Relaxed structures: Cmcm CaSO4(010) on Fm-3m CaO(100)

1 cell of CaSO4(010) on 4 of CaO(100), with [001] along [011]; the film is strained by −2.4% and −2.8% in the plane and +1.8% along its normal. The learned potential PET-MAD placed the film on the substrate, for up to three pairs of terminations. DFT then relaxed up to 6 Å on each side of the interface, with the rest of the substrate held and the rest of the film rigid, and the same atoms of each slab alone.

The strained slab of Cmcm CaSO4(010) alone (12 Ca, 48 O and 12 S atoms), relaxed in r2SCAN+rVV10:
72
Lattice="6.7783 0 0 0 6.7783 0 0 0 32" pbc="T T F"
O 2.515 4.06 6.621
O 2.492 6.501 6.62
S 2.503 5.281 7.428
Ca 2.504 1.891 7.544
O 4.71 1.802 7.838
O 0.298 1.983 7.838
O 1.314 5.274 8.34
O 3.693 5.29 8.34
S 5.893 1.893 8.694
Ca 5.893 5.282 8.904
O 5.976 0.714 9.599
O 5.811 3.071 9.599
O 2.502 0.711 9.769
O 2.506 3.075 9.768
Ca 2.504 5.282 10.571
S 2.504 1.893 10.651
O 0.287 5.207 11.016
O 4.721 5.358 11.016
O 1.332 1.893 11.543
O 3.676 1.895 11.543
Ca 5.893 1.895 11.896
S 5.893 5.284 11.913
O 5.804 4.1 12.78
O 5.982 6.468 12.778
O 2.413 4.1 12.928
O 2.595 6.466 12.923
Ca 2.503 1.894 13.778
S 2.503 5.284 13.798
O 0.287 1.804 14.168
O 4.719 1.984 14.168
O 3.677 5.198 14.683
O 1.33 5.374 14.682
S 5.893 1.894 15.054
Ca 5.893 5.284 15.073
O 5.804 0.711 15.926
O 5.982 3.079 15.924
O 2.413 0.711 16.074
O 2.595 3.077 16.07
S 2.503 1.895 16.945
Ca 2.503 5.283 16.925
O 0.287 5.193 17.315
O 4.719 5.373 17.315
O 3.677 1.808 17.829
O 1.33 1.985 17.829
Ca 5.893 1.895 18.219
S 5.893 5.284 18.2
O 5.804 4.1 19.073
O 5.982 6.468 19.071
O 2.413 4.1 19.22
O 2.595 6.466 19.216
Ca 2.505 1.895 20.104
S 2.504 5.285 20.082
O 0.288 1.904 20.465
O 4.721 1.88 20.469
O 3.676 5.21 20.978
O 1.33 5.362 20.978
S 5.896 1.893 21.358
Ca 5.893 5.283 21.435
O 5.904 0.711 22.24
O 5.89 3.075 22.238
O 2.56 0.711 22.419
O 2.453 3.069 22.404
Ca 2.503 5.278 23.094
S 2.507 1.895 23.317
O 0.306 5.285 23.68
O 4.702 5.279 23.678
O 1.322 1.845 24.175
O 3.692 1.961 24.173
Ca 5.896 1.889 24.472
S 5.893 5.28 24.588
O 5.898 4.06 25.396
O 5.887 6.498 25.4
